Relaxed structures from a DFT study of Si on Sn's site in free-standing monolayer 1T-SnSe2

They can include metastable forms and reference structures, such as a clean host or a free molecule. Learned potentials proposed many of the starting structures, and made any amorphous part.

A slab (Se72SiSn35, charge +1, net moment 1 μB), relaxed in r2SCAN+rVV10:
108
Lattice="22.8928 0 0 -11.4464 19.8258 0 0 0 19" pbc="T T F"
Se 5.693 1.097 7.91
Se 9.533 1.1 7.936
Se 13.368 1.1 7.948
Se 17.208 1.098 7.945
Se -0.015 4.391 7.932
Se 3.793 4.383 7.911
Se 7.635 4.404 7.92
Se 11.451 4.403 7.938
Se 15.268 4.4 7.942
Se 19.098 4.372 7.941
Se -1.91 7.692 7.939
Se 1.896 7.701 7.933
Se 5.719 7.703 7.924
Se 9.545 7.704 7.924
Se 13.357 7.705 7.931
Se 17.177 7.696 7.938
Se -3.814 11.006 7.928
Se 0.001 11.005 7.932
Se 3.813 11.016 7.932
Se 7.632 11.02 7.918
Se 11.448 11.011 7.907
Se 15.26 11.019 7.92
Se -5.726 14.325 7.914
Se -1.904 14.321 7.925
Se 1.916 14.327 7.935
Se 5.724 14.336 7.93
Se 9.545 14.353 7.9
Se 13.342 14.35 7.895
Se -7.638 17.63 7.904
Se -3.819 17.627 7.922
Se 0.008 17.629 7.939
Se 3.829 17.635 7.945
Se 7.637 17.646 7.931
Se 1.744 1.01 7.979
Se 21.148 1.007 8.005
Se 11.445 17.813 7.975
Sn 7.607 -0.002 9.502
Sn 11.448 0.001 9.523
Sn 15.284 0.003 9.532
Sn 19.123 0.003 9.532
Sn 1.883 3.262 9.481
Sn 5.711 3.299 9.475
Sn 9.535 3.304 9.514
Sn 13.359 3.304 9.522
Sn 17.176 3.3 9.519
Sn 21.005 3.264 9.526
Sn 0.001 6.599 9.525
Sn 3.805 6.594 9.494
Sn 7.625 6.609 9.5
Sn 11.446 6.608 9.519
Sn 15.265 6.603 9.518
Sn 19.087 6.588 9.524
Sn -5.723 9.911 9.509
Sn -1.905 9.907 9.512
Sn 1.91 9.91 9.514
Sn 5.721 9.914 9.501
Sn 9.535 9.917 9.492
Sn 13.352 9.916 9.501
Sn -7.642 13.24 9.485
Sn -3.819 13.22 9.492
Sn 0.003 13.216 9.5
Sn 3.82 13.217 9.513
Sn 7.639 13.233 9.485
Sn 11.445 13.231 9.461
Sn -5.735 16.529 9.494
Sn -1.912 16.524 9.502
Sn 1.914 16.523 9.521
Sn 5.732 16.526 9.528
Sn -9.56 16.565 9.47
Sn 9.564 16.563 9.479
Si -11.443 19.823 9.496
Sn -7.68 19.822 9.478
Se 0.007 2.008 11.008
Se -9.698 18.813 10.989
Se 9.71 18.812 11.008
Se 3.797 2.188 11.062
Se 7.608 2.2 11.076
Se 11.442 2.204 11.095
Se 15.271 2.202 11.101
Se 19.09 2.198 11.098
Se -1.888 5.476 11.101
Se 1.899 5.462 11.081
Se 5.71 5.492 11.073
Se 9.526 5.509 11.088
Se 13.353 5.509 11.096
Se 17.176 5.503 11.096
Se -3.811 8.807 11.09
Se 0.001 8.808 11.094
Se 3.814 8.798 11.081
Se 7.628 8.816 11.077
Se 11.44 8.824 11.08
Se 15.259 8.818 11.083
Se -5.734 12.13 11.071
Se -1.914 12.121 11.084
Se 1.905 12.117 11.089
Se 5.737 12.125 11.078
Se 9.547 12.135 11.061
Se 13.347 12.137 11.06
Se -3.828 15.424 11.076
Se -0.008 15.418 11.09
Se 3.822 15.418 11.098
Se 7.667 15.446 11.076
Se 11.451 15.438 11.052
Se -7.658 15.452 11.061
Se -5.768 18.728 11.07
Se -1.925 18.724 11.085
Se 1.916 18.722 11.101
Se 5.761 18.722 11.105

A slab (Se72SiSn35, charge +2), relaxed in HSE06:
108
Lattice="22.9362 0 0 -11.4681 19.8634 0 0 0 19" pbc="T T F"
Se 15.315 10.939 7.637
Se 17.188 1.122 7.726
Se 21.061 1.125 7.695
Se 15.279 4.422 7.739
Se 13.366 7.706 7.722
Se 11.465 11.026 7.694
Se 9.527 14.359 7.668
Se 13.426 14.393 7.672
Se 7.626 17.701 7.731
Se 11.398 17.893 7.698
Se 9.558 1.102 7.82
Se 13.379 1.099 7.78
Se 7.604 4.396 7.845
Se 11.451 4.412 7.768
Se 19.119 4.433 7.771
Se 9.529 7.714 7.776
Se 17.225 7.724 7.774
Se 7.613 11.021 7.778
Se 5.715 14.352 7.797
Se 3.818 17.654 7.808
Se 5.671 1.084 7.934
Se 3.77 4.313 7.944
Se 0.028 4.38 7.882
Se -1.893 7.728 7.868
Se 1.908 7.697 7.902
Se 5.689 7.681 7.862
Se -0.002 11.038 7.899
Se 3.802 11.022 7.863
Se -3.815 11.076 7.876
Se 1.896 14.339 7.872
Se -1.932 14.357 7.929
Se -3.841 17.633 7.947
Se -0.005 17.641 7.861
Se -7.541 17.684 7.937
Se -5.763 14.47 7.984
Se 1.753 0.803 8.176
Si 22.614 0.207 9.14
Sn 15.293 13.046 9.115
Sn 13.221 16.634 9.054
Sn 11.431 13.237 9.201
Sn 9.549 16.577 9.211
Sn 15.299 0.008 9.342
Sn 19.077 0.03 9.265
Sn 13.375 3.32 9.325
Sn 17.177 3.329 9.301
Sn 11.457 6.626 9.32
Sn 15.282 6.62 9.304
Sn 9.533 9.926 9.31
Sn 13.355 9.901 9.256
Sn 7.639 13.247 9.312
Sn 7.738 0.041 9.435
Sn 11.509 0.006 9.386
Sn 9.568 3.338 9.372
Sn -1.948 3.375 9.363
Sn -3.828 6.631 9.379
Sn 7.633 6.615 9.389
Sn -5.709 9.901 9.355
Sn 5.721 9.92 9.401
Sn 3.822 13.239 9.415
Sn 1.925 16.554 9.416
Sn 5.728 16.554 9.354
Sn 1.868 3.245 9.527
Sn 5.74 3.301 9.475
Sn 0.002 6.615 9.457
Sn 3.801 6.59 9.472
Sn -1.901 9.931 9.451
Sn 1.913 9.924 9.462
Sn -3.81 13.249 9.506
Sn 0.009 13.24 9.473
Sn -1.876 16.565 9.487
Sn -5.67 16.636 9.636
Sn -7.492 19.791 9.631
Se 11.498 15.458 10.722
Se 9.857 18.869 10.714
Se -0.132 2.006 10.848
Se 9.588 12.164 10.841
Se 13.412 12.224 10.767
Se 11.491 2.232 10.921
Se 15.304 2.222 10.884
Se 19.105 2.183 10.854
Se 13.382 5.54 10.878
Se 17.183 5.515 10.893
Se 9.58 5.552 10.928
Se 7.66 8.836 10.933
Se 11.48 8.874 10.865
Se 15.262 8.855 10.854
Se -5.841 12.17 10.917
Se 5.773 12.161 10.938
Se 7.716 15.505 10.857
Se 5.814 18.779 10.896
Se 7.7 2.251 10.991
Se -1.943 5.505 10.979
Se 1.878 5.471 11.049
Se 5.729 5.5 11.012
Se -3.852 8.828 10.97
Se -0.005 8.814 11.022
Se 3.831 8.819 11.008
Se -1.914 12.123 11.042
Se 1.931 12.14 11.015
Se 0.031 15.455 11.025
Se 3.86 15.464 10.962
Se -1.825 18.795 11.004
Se 1.973 18.781 10.95
Se 3.773 2.126 11.1
Se -3.795 15.439 11.105
Se -5.496 18.879 11.138
Se -8.987 17.989 11.266
Se -7.677 16.019 11.363

A slab (Se72SiSn35, charge +2, net moment 2 μB), relaxed in HSE06:
108
Lattice="22.9362 0 0 -11.4681 19.8634 0 0 0 19" pbc="T T F"
Se 17.1 1.19 7.712
Se 15.268 4.447 7.837
Se 11.619 17.7 7.786
Se 21.173 1.033 7.925
Se 5.715 1.103 7.921
Se 9.535 1.101 7.899
Se 13.344 1.105 7.856
Se 7.627 4.413 7.897
Se 11.448 4.419 7.866
Se 19.164 4.373 7.904
Se -1.894 7.717 7.928
Se 1.906 7.724 7.935
Se 5.723 7.716 7.906
Se 9.546 7.722 7.885
Se 13.374 7.727 7.874
Se 17.217 7.707 7.89
Se -3.812 11.033 7.91
Se 0.004 11.034 7.923
Se 3.82 11.042 7.911
Se 7.644 11.035 7.899
Se 11.466 11.025 7.883
Se 15.304 11.018 7.888
Se -5.725 14.344 7.919
Se -1.909 14.349 7.921
Se 1.916 14.344 7.912
Se 5.744 14.35 7.905
Se 9.56 14.324 7.887
Se 13.391 14.312 7.873
Se -3.824 17.659 7.938
Se -0.005 17.655 7.912
Se 3.831 17.654 7.893
Se 7.636 17.712 7.885
Se 1.874 1.088 7.964
Se 0.011 4.424 7.978
Se 3.785 4.386 7.952
Se -7.623 17.659 7.967
Si -11.401 19.77 8.663
Sn 18.852 0.076 9.193
Sn 13.355 3.323 9.413
Sn 17.157 3.363 9.376
Sn 11.46 6.621 9.442
Sn 15.277 6.631 9.439
Sn 3.741 19.856 9.414
Sn 11.448 0 9.462
Sn 5.748 3.329 9.483
Sn 9.553 3.316 9.453
Sn -1.886 3.397 9.548
Sn 7.648 6.625 9.464
Sn -3.825 6.654 9.472
Sn 0.006 6.673 9.527
Sn 3.833 6.656 9.493
Sn -5.724 9.927 9.464
Sn -1.909 9.947 9.488
Sn 5.731 9.932 9.471
Sn 9.554 9.917 9.458
Sn 13.383 9.911 9.45
Sn 1.917 9.95 9.49
Sn -7.613 13.197 9.462
Sn -3.808 13.232 9.485
Sn 0.002 13.243 9.485
Sn 3.816 13.24 9.48
Sn 7.624 13.209 9.478
Sn 11.484 13.189 9.455
Sn -9.489 16.436 9.452
Sn 9.539 16.412 9.476
Sn -5.69 16.523 9.514
Sn -1.899 16.545 9.493
Sn 1.899 16.544 9.474
Sn 5.712 16.527 9.48
Sn -7.556 19.856 9.517
Sn -3.801 19.86 9.491
Sn 1.915 3.403 9.595
Se 19.176 2.043 10.913
Se 15.319 2.198 10.947
Se 7.64 2.204 11.037
Se 11.479 2.211 11.007
Se 5.732 5.517 11.045
Se 9.559 5.513 11.017
Se 13.385 5.504 10.996
Se 17.212 5.479 11.002
Se -3.833 8.835 11.045
Se 7.648 8.826 11.029
Se 11.469 8.818 11.016
Se 15.3 8.808 11.019
Se -5.729 12.125 11.043
Se 5.732 12.138 11.044
Se 9.564 12.142 11.023
Se 13.392 12.122 11.018
Se 11.556 15.42 11.036
Se 3.819 15.463 11.044
Se 1.915 18.774 11.028
Se 5.771 18.807 10.961
Se 11.468 19.592 10.981
Se 3.804 2.18 11.059
Se -1.948 5.565 11.09
Se 1.93 5.592 11.111
Se 3.831 8.849 11.055
Se -0.002 8.856 11.072
Se -1.907 12.143 11.055
Se 1.914 12.151 11.054
Se -7.62 15.416 11.058
Se -3.802 15.436 11.068
Se 7.588 15.42 11.069
Se 0.007 15.452 11.053
Se -5.721 18.744 11.095
Se -1.905 18.762 11.055
Se -0.004 2.59 11.288
Se -9.38 18.589 11.253

A slab (Se72SiSn35, charge +1, net moment 1 μB), relaxed in HSE06:
108
Lattice="22.9362 0 0 -11.4681 19.8634 0 0 0 19" pbc="T T F"
Se 1.914 1.159 7.679
Se 11.449 17.678 7.755
Se 5.755 1.1 7.868
Se 3.824 4.439 7.869
Se 7.682 4.426 7.901
Se 5.74 7.743 7.933
Se 9.576 7.728 7.942
Se 11.459 11.03 7.947
Se 13.359 14.285 7.866
Se -7.675 17.674 7.89
Se 9.586 1.093 7.959
Se 13.446 1.082 8.041
Se -0.052 4.433 8.018
Se 11.514 4.398 7.969
Se 15.357 4.368 8.043
Se -1.919 7.718 8.034
Se 1.887 7.727 7.991
Se 13.409 7.703 7.969
Se 17.231 7.687 8.016
Se -3.83 11.035 8.007
Se -0.018 11.034 8.017
Se 3.803 11.043 7.998
Se 15.301 11.017 7.962
Se 7.647 11.061 7.979
Se -1.927 14.349 8.009
Se 1.896 14.35 8.034
Se -5.748 14.353 7.964
Se 5.713 14.363 8.048
Se 9.542 14.437 8.045
Se -0.002 17.65 8.017
Se -3.837 17.656 7.965
Se 19.19 4.323 8.112
Se 3.833 17.649 8.081
Se 7.623 17.662 8.137
Se 17.361 1.044 8.182
Se 21.313 0.976 8.274
Si -11.135 19.713 8.74
Sn 13.334 16.502 9.307
Sn 3.804 0.042 9.388
Sn 5.768 3.328 9.418
Sn 1.938 3.363 9.423
Sn 7.636 0.009 9.498
Sn 9.581 3.308 9.501
Sn 3.841 6.643 9.486
Sn 7.664 6.627 9.485
Sn 11.484 6.612 9.517
Sn 5.729 9.932 9.531
Sn 9.561 9.927 9.521
Sn 13.382 9.92 9.514
Sn 11.448 13.23 9.503
Sn 15.278 13.241 9.5
Sn -5.75 16.563 9.514
Sn 13.409 3.298 9.577
Sn -3.815 6.614 9.61
Sn -0.002 6.647 9.596
Sn 15.306 6.6 9.566
Sn -1.924 9.941 9.588
Sn 1.904 9.94 9.57
Sn 17.198 9.928 9.558
Sn -3.839 13.25 9.561
Sn -0.016 13.245 9.586
Sn 3.804 13.234 9.592
Sn 7.618 13.227 9.582
Sn 1.892 16.549 9.611
Sn -1.928 16.556 9.567
Sn 0.002 19.858 9.567
Sn -1.837 3.331 9.742
Sn 17.247 3.277 9.67
Sn 5.702 16.529 9.672
Sn 9.45 16.555 9.739
Sn 3.837 19.839 9.661
Sn 7.682 19.751 9.871
Se -10.015 19.188 10.693
Se 3.832 2.223 10.943
Se 7.625 2.22 11.034
Se 5.733 5.504 11.022
Se -7.745 15.545 11.009
Se 11.561 15.511 11.031
Se -5.851 18.796 11.031
Se 11.459 2.21 11.109
Se 1.925 5.492 11.1
Se 9.551 5.512 11.062
Se 13.378 5.518 11.116
Se -3.839 8.849 11.148
Se 0.006 8.84 11.148
Se 3.825 8.796 11.098
Se 7.65 8.815 11.073
Se 11.474 8.824 11.078
Se 15.283 8.832 11.105
Se 1.895 12.128 11.147
Se 5.715 12.088 11.135
Se 9.576 12.135 11.101
Se -5.776 12.175 11.105
Se -1.937 12.151 11.141
Se 13.371 12.156 11.06
Se -3.873 15.472 11.111
Se -1.973 18.774 11.105
Se 15.3 2.202 11.196
Se 17.215 5.519 11.173
Se -1.894 5.577 11.214
Se 7.597 15.342 11.226
Se -0.039 15.449 11.151
Se 3.782 15.416 11.19
Se 1.859 18.754 11.174
Se 19.21 2.199 11.267
Se 0.206 2.503 11.28
Se 9.489 18.602 11.321
Se 5.649 18.712 11.288

A slab (Se72SiSn35, charge +1, net moment 1 μB), relaxed in HSE06:
108
Lattice="22.9362 0 0 -11.4681 19.8634 0 0 0 19" pbc="T T F"
Se 11.561 17.589 7.712
Se 21.079 1.067 7.793
Se 17.092 1.183 7.78
Se 13.328 1.102 7.943
Se 15.275 4.433 7.926
Se 13.368 7.707 7.944
Se 11.463 11.003 7.927
Se 15.307 11.014 7.945
Se 13.407 14.335 7.933
Se 9.568 14.36 7.936
Se 9.486 1.09 8.018
Se 7.569 4.381 8.036
Se 11.42 4.401 7.961
Se 19.197 4.368 8.019
Se -1.88 7.733 8.024
Se 5.694 7.694 8.034
Se 9.519 7.7 7.974
Se 17.225 7.701 7.968
Se -3.798 11.039 7.985
Se 0.023 11.049 8.022
Se 7.638 11.038 7.982
Se 3.835 11.055 8.02
Se -5.709 14.351 7.995
Se -1.894 14.359 8.014
Se 1.936 14.359 8.01
Se 5.767 14.372 7.993
Se -3.833 17.66 8.045
Se -0.001 17.659 8.007
Se 3.847 17.658 7.961
Se 7.74 17.673 7.951
Se 5.607 1.071 8.109
Se 0.016 4.441 8.098
Se 1.909 7.731 8.06
Se -7.616 17.661 8.05
Se 1.686 0.955 8.181
Se 3.704 4.32 8.15
Si 11.26 19.636 8.728
Sn 18.967 0.115 9.19
Sn 15.248 0.007 9.474
Sn 13.351 3.316 9.495
Sn 17.187 3.352 9.473
Sn 11.447 6.609 9.518
Sn 15.281 6.62 9.514
Sn -5.721 9.926 9.526
Sn 9.548 9.912 9.52
Sn 13.382 9.905 9.5
Sn -7.615 13.203 9.52
Sn 11.49 13.192 9.469
Sn 7.682 13.263 9.54
Sn -9.482 16.481 9.541
Sn 5.763 16.563 9.542
Sn 9.686 16.566 9.481
Sn 11.435 0.001 9.555
Sn 9.517 3.301 9.562
Sn -3.815 6.649 9.562
Sn 3.803 6.632 9.64
Sn 7.619 6.602 9.575
Sn 0.001 6.664 9.645
Sn -1.903 9.949 9.574
Sn 5.741 9.944 9.573
Sn 1.926 9.955 9.6
Sn -3.807 13.235 9.562
Sn 0.015 13.254 9.58
Sn 3.844 13.261 9.578
Sn -5.713 16.524 9.611
Sn -1.903 16.552 9.59
Sn 1.923 16.56 9.559
Sn -3.866 19.849 9.62
Sn 5.677 3.284 9.654
Sn -1.843 3.394 9.704
Sn -7.718 19.794 9.719
Sn 1.807 3.35 9.824
Se 10.482 18.949 10.778
Se 19.128 2.058 10.978
Se 15.309 2.202 11.024
Se 11.505 15.389 11.036
Se 5.839 18.834 10.976
Se 11.47 2.209 11.097
Se 9.552 5.509 11.113
Se 13.373 5.503 11.07
Se 17.196 5.489 11.085
Se 7.652 8.83 11.117
Se 11.468 8.819 11.073
Se 15.291 8.81 11.075
Se -3.843 8.852 11.119
Se -5.732 12.117 11.103
Se 9.585 12.139 11.071
Se 13.386 12.106 11.057
Se -1.904 12.15 11.137
Se 1.935 12.172 11.149
Se 5.784 12.196 11.123
Se -7.631 15.373 11.131
Se 0.027 15.463 11.14
Se 3.867 15.491 11.121
Se 7.752 15.565 11.075
Se 1.942 18.78 11.097
Se 3.755 2.141 11.243
Se 7.626 2.192 11.172
Se 5.719 5.511 11.182
Se -1.977 5.599 11.196
Se -0.005 8.876 11.171
Se 3.848 8.881 11.165
Se -3.804 15.427 11.153
Se -5.749 18.709 11.218
Se -1.908 18.757 11.153
Se -0.08 2.367 11.288
Se 1.916 5.621 11.257
Se -9.53 18.513 11.268

A slab (Se72SiSn35), relaxed in HSE06:
108
Lattice="22.9362 0 0 -11.4681 19.8634 0 0 0 19" pbc="T T F"
Se 5.696 1.094 7.933
Se 9.545 1.095 7.935
Se 13.39 1.095 7.933
Se 17.24 1.094 7.929
Se 0.001 4.402 7.942
Se 3.796 4.385 7.934
Se 7.636 4.409 7.924
Se 11.467 4.411 7.92
Se 15.298 4.41 7.919
Se 19.141 4.385 7.929
Se -1.905 7.719 7.949
Se 5.721 7.719 7.937
Se 9.553 7.727 7.922
Se 13.382 7.728 7.92
Se 17.214 7.72 7.933
Se 7.644 11.049 7.937
Se 11.467 11.046 7.924
Se 15.292 11.05 7.936
Se 9.568 14.384 7.935
Se 13.367 14.384 7.935
Se -7.656 17.662 7.946
Se 3.831 17.654 7.95
Se 7.656 17.662 7.944
Se 1.744 1.006 8.007
Se 21.193 1.006 8.005
Se 1.906 7.718 7.951
Se -3.819 11.039 7.952
Se 0 11.034 7.959
Se 3.819 11.037 7.953
Se -1.913 14.347 7.96
Se 1.913 14.346 7.959
Se -5.737 14.355 7.953
Se 5.737 14.353 7.952
Se -3.831 17.655 7.952
Se 0 17.651 7.952
Se 11.469 17.849 8.008
Si 0.001 -0.001 9.496
Sn 3.768 0 9.499
Sn 7.622 0 9.501
Sn 11.468 0 9.5
Sn 15.315 0.001 9.497
Sn 19.169 0.001 9.496
Sn -1.883 3.262 9.496
Sn 1.882 3.263 9.499
Sn 5.721 3.303 9.484
Sn 9.552 3.308 9.483
Sn 13.384 3.308 9.48
Sn 17.215 3.304 9.478
Sn -3.811 6.6 9.497
Sn 0 6.606 9.515
Sn 3.81 6.6 9.502
Sn 7.64 6.619 9.484
Sn 11.468 6.622 9.478
Sn 15.295 6.619 9.48
Sn -5.734 9.932 9.499
Sn -1.912 9.926 9.517
Sn 1.911 9.926 9.519
Sn 5.734 9.932 9.502
Sn 9.556 9.937 9.484
Sn 13.379 9.937 9.483
Sn -3.827 13.245 9.519
Sn 0 13.242 9.524
Sn 3.827 13.244 9.519
Sn -7.657 13.264 9.501
Sn 7.657 13.263 9.502
Sn 11.467 13.257 9.485
Sn -9.584 16.6 9.5
Sn -5.746 16.561 9.519
Sn -1.916 16.556 9.519
Sn 1.916 16.556 9.518
Sn 5.746 16.56 9.516
Sn 9.582 16.602 9.502
Se 0 2.013 10.987
Se 7.636 2.209 11.05
Se 11.469 2.212 11.048
Se 15.301 2.21 11.045
Se 19.124 2.201 11.049
Se 9.556 5.517 11.043
Se 13.381 5.517 11.04
Se 17.205 5.508 11.045
Se 11.468 8.83 11.043
Se 15.287 8.826 11.048
Se -9.725 18.858 10.99
Se 9.724 18.858 10.989
Se 3.811 2.2 11.053
Se -1.9 5.48 11.063
Se 1.898 5.48 11.066
Se 5.731 5.508 11.05
Se -3.824 8.814 11.063
Se -0.001 8.817 11.076
Se 3.824 8.814 11.067
Se 7.649 8.826 11.051
Se -5.747 12.144 11.066
Se -1.915 12.136 11.08
Se 1.914 12.137 11.081
Se 5.746 12.144 11.067
Se 9.562 12.146 11.051
Se 13.373 12.146 11.05
Se -7.672 15.479 11.068
Se -3.831 15.455 11.079
Se 0 15.454 11.08
Se 3.832 15.455 11.077
Se 7.67 15.479 11.068
Se 11.468 15.464 11.055
Se -5.773 18.769 11.068
Se -1.922 18.769 11.066
Se 1.924 18.769 11.064
Se 5.773 18.77 11.064

A slab (Se72SiSn35, charge -1, net moment 1 μB), relaxed in r2SCAN+rVV10:
108
Lattice="22.8928 0 0 -11.4464 19.8258 0 0 0 19" pbc="T T F"
Se 5.698 1.09 7.916
Se 9.522 1.097 7.92
Se 13.374 1.09 7.92
Se 17.198 1.097 7.918
Se 0.009 4.387 7.928
Se 3.786 4.378 7.92
Se 7.629 4.394 7.909
Se 11.443 4.404 7.909
Se 15.276 4.395 7.909
Se 19.097 4.381 7.919
Se -1.908 7.706 7.934
Se 1.91 7.7 7.934
Se 5.705 7.706 7.921
Se 9.543 7.709 7.908
Se 13.352 7.715 7.909
Se 17.191 7.702 7.92
Se -3.804 11.009 7.933
Se -0.003 11.014 7.941
Se 3.818 11.01 7.934
Se 7.627 11.03 7.921
Se 11.453 11.019 7.909
Se 15.259 11.03 7.921
Se -5.731 14.33 7.933
Se -1.9 14.316 7.939
Se 1.904 14.322 7.94
Se 5.734 14.325 7.933
Se 9.546 14.36 7.918
Se 13.353 14.351 7.915
Se -7.628 17.618 7.924
Se -3.826 17.623 7.933
Se 0.008 17.612 7.933
Se 3.82 17.624 7.934
Se 7.648 17.62 7.927
Se 1.738 1.011 7.994
Se 21.158 1.003 7.997
Se 11.442 17.813 7.994
Si 0.001 -0.001 9.501
Sn 7.609 -0.001 9.5
Sn 11.447 -0.001 9.5
Sn 15.285 0.001 9.501
Sn 19.13 0.002 9.502
Sn 1.88 3.254 9.502
Sn 5.71 3.294 9.486
Sn 9.535 3.3 9.486
Sn 13.359 3.301 9.487
Sn 17.182 3.297 9.485
Sn 21.01 3.256 9.503
Sn -3.804 6.588 9.501
Sn 0 6.59 9.515
Sn 3.803 6.586 9.501
Sn 7.627 6.604 9.485
Sn 11.448 6.608 9.482
Sn 15.267 6.606 9.486
Sn -5.722 9.912 9.5
Sn -1.907 9.906 9.515
Sn 1.908 9.906 9.515
Sn 5.724 9.912 9.5
Sn 9.54 9.919 9.485
Sn 13.355 9.919 9.485
Sn -7.64 13.238 9.499
Sn -3.819 13.219 9.514
Sn 0 13.217 9.518
Sn 3.821 13.22 9.515
Sn 7.645 13.239 9.499
Sn 11.449 13.234 9.484
Sn -5.734 16.529 9.514
Sn -1.912 16.524 9.514
Sn 1.913 16.524 9.514
Sn 5.737 16.53 9.513
Sn -9.563 16.567 9.497
Sn 9.565 16.57 9.501
Sn -7.682 19.823 9.497
Se 0.006 2.011 11.006
Se -9.708 18.821 11.005
Se 9.709 18.813 11.006
Se 3.801 2.204 11.073
Se 7.628 2.201 11.066
Se 11.44 2.213 11.067
Se 15.275 2.202 11.066
Se 19.075 2.206 11.075
Se -1.905 5.474 11.084
Se 1.902 5.466 11.082
Se 5.714 5.499 11.067
Se 9.544 5.503 11.06
Se 13.348 5.509 11.061
Se 17.179 5.495 11.066
Se -3.811 8.795 11.08
Se -0.005 8.806 11.091
Se 3.821 8.795 11.079
Se 7.63 8.815 11.066
Se 11.451 8.811 11.059
Se 15.252 8.816 11.067
Se -5.743 12.123 11.081
Se -1.904 12.11 11.091
Se 1.905 12.115 11.092
Se 5.743 12.118 11.079
Se 9.539 12.125 11.066
Se 13.356 12.119 11.065
Se -7.649 15.444 11.08
Se -3.829 15.43 11.091
Se 0.005 15.421 11.091
Se 3.819 15.431 11.091
Se 7.661 15.446 11.081
Se 11.44 15.438 11.071
Se -5.75 18.727 11.081
Se -1.926 18.734 11.081
Se 1.926 18.728 11.08
Se 5.75 18.735 11.083

A slab (Se72SiSn35, charge -2), relaxed in r2SCAN+rVV10:
108
Lattice="22.8928 0 0 -11.4464 19.8258 0 0 0 19" pbc="T T F"
Se 5.716 1.104 7.916
Se 9.511 1.103 7.919
Se 13.386 1.103 7.919
Se 17.18 1.104 7.916
Se 0.002 4.368 7.933
Se 3.794 4.377 7.925
Se 7.625 4.381 7.914
Se 11.449 4.404 7.916
Se 15.271 4.38 7.915
Se 19.102 4.376 7.926
Se -1.916 7.706 7.935
Se 1.92 7.706 7.936
Se 5.695 7.711 7.923
Se 9.555 7.719 7.912
Se 13.341 7.719 7.912
Se 17.201 7.71 7.922
Se -3.809 10.992 7.929
Se 0.002 11.008 7.936
Se 3.812 10.992 7.93
Se 7.632 11.027 7.921
Se 11.448 11.003 7.908
Se 15.263 11.026 7.919
Se -5.74 14.333 7.924
Se -1.889 14.324 7.929
Se 1.893 14.324 7.93
Se 5.743 14.333 7.926
Se 9.533 14.363 7.909
Se 13.362 14.363 7.909
Se -7.632 17.601 7.915
Se -3.819 17.624 7.926
Se 0.002 17.597 7.924
Se 3.823 17.624 7.927
Se 7.635 17.6 7.916
Se 1.724 1.016 7.997
Se 21.171 1.016 7.996
Se 11.448 17.815 7.987
Si 0.003 -0.001 9.498
Sn 3.768 -0.001 9.499
Sn 7.611 -0.001 9.499
Sn 11.448 -0.001 9.498
Sn 15.285 -0.001 9.499
Sn 19.129 -0.002 9.499
Sn 1.886 3.252 9.508
Sn 5.714 3.293 9.492
Sn 9.537 3.3 9.491
Sn 13.36 3.3 9.493
Sn 17.183 3.294 9.494
Sn 21.011 3.252 9.509
Sn -3.802 6.584 9.505
Sn 0.002 6.586 9.52
Sn 3.806 6.584 9.505
Sn 7.628 6.605 9.491
Sn 11.448 6.608 9.489
Sn 15.268 6.605 9.491
Sn -5.722 9.912 9.499
Sn -1.906 9.904 9.513
Sn 1.909 9.904 9.514
Sn 5.725 9.912 9.501
Sn 9.541 9.92 9.487
Sn 13.356 9.92 9.486
Sn -7.641 13.24 9.494
Sn -3.818 13.219 9.508
Sn 0.002 13.216 9.51
Sn 3.822 13.218 9.509
Sn 7.644 13.24 9.495
Sn 11.448 13.238 9.48
Sn -5.733 16.53 9.504
Sn -1.91 16.524 9.506
Sn 1.913 16.524 9.506
Sn 5.736 16.53 9.507
Sn -9.561 16.572 9.489
Sn 9.564 16.572 9.49
Se 0.002 2.009 11.011
Se -9.721 18.808 11.001
Se 9.725 18.808 11.001
Se 3.814 2.223 11.082
Se 7.627 2.199 11.071
Se 11.448 2.226 11.073
Se 15.27 2.199 11.072
Se 19.082 2.223 11.083
Se -1.913 5.461 11.09
Se 1.917 5.46 11.09
Se 5.707 5.49 11.074
Se 9.558 5.499 11.069
Se 13.339 5.499 11.069
Se 17.19 5.49 11.074
Se -3.814 8.797 11.08
Se 0.002 8.82 11.092
Se 3.817 8.797 11.081
Se 7.638 8.831 11.071
Se 11.449 8.815 11.063
Se 15.259 8.832 11.07
Se -5.751 12.114 11.077
Se -1.892 12.105 11.087
Se 1.895 12.105 11.087
Se 5.755 12.113 11.078
Se 9.53 12.118 11.065
Se 13.367 12.118 11.064
Se -7.652 15.448 11.073
Se -3.822 15.443 11.083
Se 0.002 15.42 11.083
Se 3.824 15.443 11.085
Se 7.656 15.448 11.074
Se 11.448 15.457 11.066
Se -5.73 18.719 11.081
Se -1.935 18.721 11.078
Se 1.939 18.721 11.078
Se 5.734 18.719 11.082
